Relaxed surfaces of NiMg2S2O6F8 (C2/m)

Miller indices refer to the conventional cell with roughly a = 12.2 Å, b = 7.2 Å, c = 6.9 Å, beta = 128.7°. A slab's termination, or an adsorbate's site, needn't be the most stable one. Unless it was free, the lattice is the bulk crystal's, which may come from another functional.

A (001) slab (16 F, 4 Mg, 2 Ni, 12 O and 4 S atoms), relaxed in r2SCAN+rVV10:
38
Lattice="7.137 0 0 -3.5685 6.2088 0 0 0 27.1514" pbc="T T F"
F 0 6.081 7.114
S 3.569 0.145 8.63
O 2.341 0.837 8.895
O 4.796 0.837 8.895
O 0 4.923 9.095
F -1.268 3.258 10.507
F 1.268 3.258 10.507
F 0 0.791 10.636
Mg 1.782 1.33 10.908
Mg 5.355 1.33 10.908
Ni 0 4.436 10.904
F 3.569 1.841 11.192
F -1.269 5.613 11.297
F 1.269 5.613 11.297
F 3.569 4.291 12.467
O 0 3.967 12.706
O 1.227 1.846 12.904
O 5.91 1.846 12.904
S 0 2.535 13.183
S 3.569 4.569 13.968
O -2.341 5.257 14.247
O 2.341 5.257 14.247
O 3.569 3.136 14.446
F 0 2.812 14.684
F 2.3 1.49 15.854
F 4.837 1.49 15.854
F 0 5.262 15.959
Ni 3.569 2.667 16.248
Mg -1.786 5.773 16.244
Mg 1.786 5.773 16.244
F 0 0.103 16.516
F 2.301 3.846 16.644
F 4.836 3.846 16.644
O 3.569 2.18 18.056
O 2.341 0.057 18.257
O 4.796 0.057 18.257
S 3.569 0.749 18.521
F 3.569 1.022 20.037

A (001) slab (24 F, 6 Mg, 3 Ni, 18 O and 6 S atoms), relaxed in r2SCAN+rVV10 with the first 27 atoms held:
57
Lattice="7.137 0 0 -3.5685 6.2088 0 0 0 32.433" pbc="T T F"
O 0 3.959 12.743
O 1.225 1.84 12.922
O 5.912 1.84 12.922
S 0 2.526 13.205
S 3.569 4.578 13.946
O -2.343 5.263 14.23
O 2.343 5.263 14.23
O 3.569 3.144 14.408
F 0 2.784 14.71
F 2.297 1.484 15.822
F 4.84 1.484 15.822
F 0 5.242 15.94
Ni 3.569 2.666 16.216
Mg -1.784 5.77 16.216
Mg 1.784 5.77 16.216
F 0 0.089 16.493
F 2.297 3.847 16.611
F 4.84 3.847 16.611
F 0 2.548 17.723
O 3.569 2.188 18.024
O 2.343 0.069 18.203
O 4.794 0.069 18.203
S 3.569 0.754 18.487
S 0 2.806 19.228
O -1.225 3.491 19.511
O 1.225 3.491 19.511
O 0 1.372 19.69
F 0 6.069 7.144
S 3.569 0.14 8.659
O 2.341 0.832 8.921
O 4.796 0.832 8.921
O 0 4.919 9.128
F -1.268 3.256 10.539
F 1.268 3.256 10.539
F 0 0.789 10.653
Mg 1.781 1.327 10.932
Mg 5.356 1.327 10.932
Ni 0 4.434 10.937
F 3.569 1.838 11.214
F -1.267 5.612 11.329
F 1.267 5.612 11.329
F 3.569 4.319 12.442
F 3.569 1.013 19.991
F -2.301 5.929 21.104
F 2.301 5.929 21.104
F 3.569 3.494 21.219
Ni 0 0.898 21.496
Mg -1.781 4.005 21.5
Mg 1.781 4.005 21.5
F 0 4.543 21.78
F 1.268 2.075 21.894
F 5.869 2.075 21.894
O 0 0.413 23.305
O -2.341 4.499 23.512
O 2.341 4.499 23.512
S 3.569 5.192 23.774
F 3.569 5.471 25.289
